Relaxed structures from a DFT study of ZrBr4 adsorbed on hydroxylated α-Al2O3(0001), with 15.3 bridging OH per nm²

They can include metastable forms and reference structures, such as a clean host or a free molecule. Learned potentials proposed many of the starting structures, and made any amorphous part.

The free adsorbate (4 Br and 1 Zr atoms), relaxed in r2SCAN+rVV10:
5
pbc="F F F"
Zr -0.001 0.002 0
Br -1.635 -1.161 -1.439
Br 2.21 -0.006 -1.097
Br -0.731 2.331 0.369
Br 0.156 -1.167 2.168
